Relaxed point defects in AgPd3Dy4Bi4 (P-43m)

Each is one defect in a periodic cell, named by the atoms that it adds and removes. Nearby atoms may have rearranged, and its site needn't be the most stable one. Unless it was free, the lattice is the bulk crystal's, which may come from another functional.

One interstitial H atom (Ag4Bi16Dy16HPd12), relaxed in r2SCAN with the lattice free:
49
Lattice="-6.7121 -6.7121 -6.7121 -6.7121 -6.7121 6.7121 -6.7121 6.7121 6.7121" pbc="T T T"
Dy -8.409 -8.407 -4.999
Bi -11.732 -11.73 -1.683
Bi -8.404 -8.402 -1.683
Dy -8.432 -5.013 -1.704
Bi -5.106 -5.104 -1.612
Pd -10.068 -10.066 -0.067
Pd -10.068 -3.354 -0.007
Ag -13.344 -13.341 0.074
Ag -6.792 -6.79 0.074
Pd -3.356 -3.354 0.054
Bi -11.818 -8.316 1.599
Bi -15.101 -11.73 1.685
Dy -11.727 -4.99 1.691
Bi -8.404 -5.033 1.685
Dy -5.015 -5.013 1.714
Bi -11.732 -1.674 1.685
Dy -8.409 -1.718 1.691
Bi -5.02 -1.69 1.67
Dy -11.562 -11.56 1.856
Dy -8.574 -8.572 1.856
Pd -13.484 -10.066 3.35
H -10.068 -10.066 3.35
Pd -10.068 -6.649 3.35
Pd -13.424 -3.354 3.35
Pd -6.712 -3.354 3.35
Pd -10.068 -0.058 3.35
Pd -3.356 0.002 3.35
Dy -11.562 -8.572 4.844
Dy -8.574 1.864 4.844
Dy -18.416 -8.407 5.009
Bi -15.101 -8.402 5.014
Dy -15.121 -5.013 4.986
Bi -11.732 -5.033 5.014
Dy -8.409 -4.99 5.009
Dy -11.727 -1.718 5.009
Bi -8.404 -1.674 5.014
Dy -5.015 -1.695 4.986
Bi -5.036 1.694 5.014
Bi -8.318 -8.316 5.1
Ag -13.344 -6.79 6.625
Ag -6.792 0.083 6.625
Pd -10.068 -3.354 6.706
Bi -15.03 -5.104 8.311
Dy -11.704 -5.013 8.403
Bi -11.748 -1.69 8.398
Dy -8.432 -1.695 8.403
Bi -8.404 1.694 8.382
Pd -13.364 -3.354 10.062
Pd -10.068 0.002 10.062
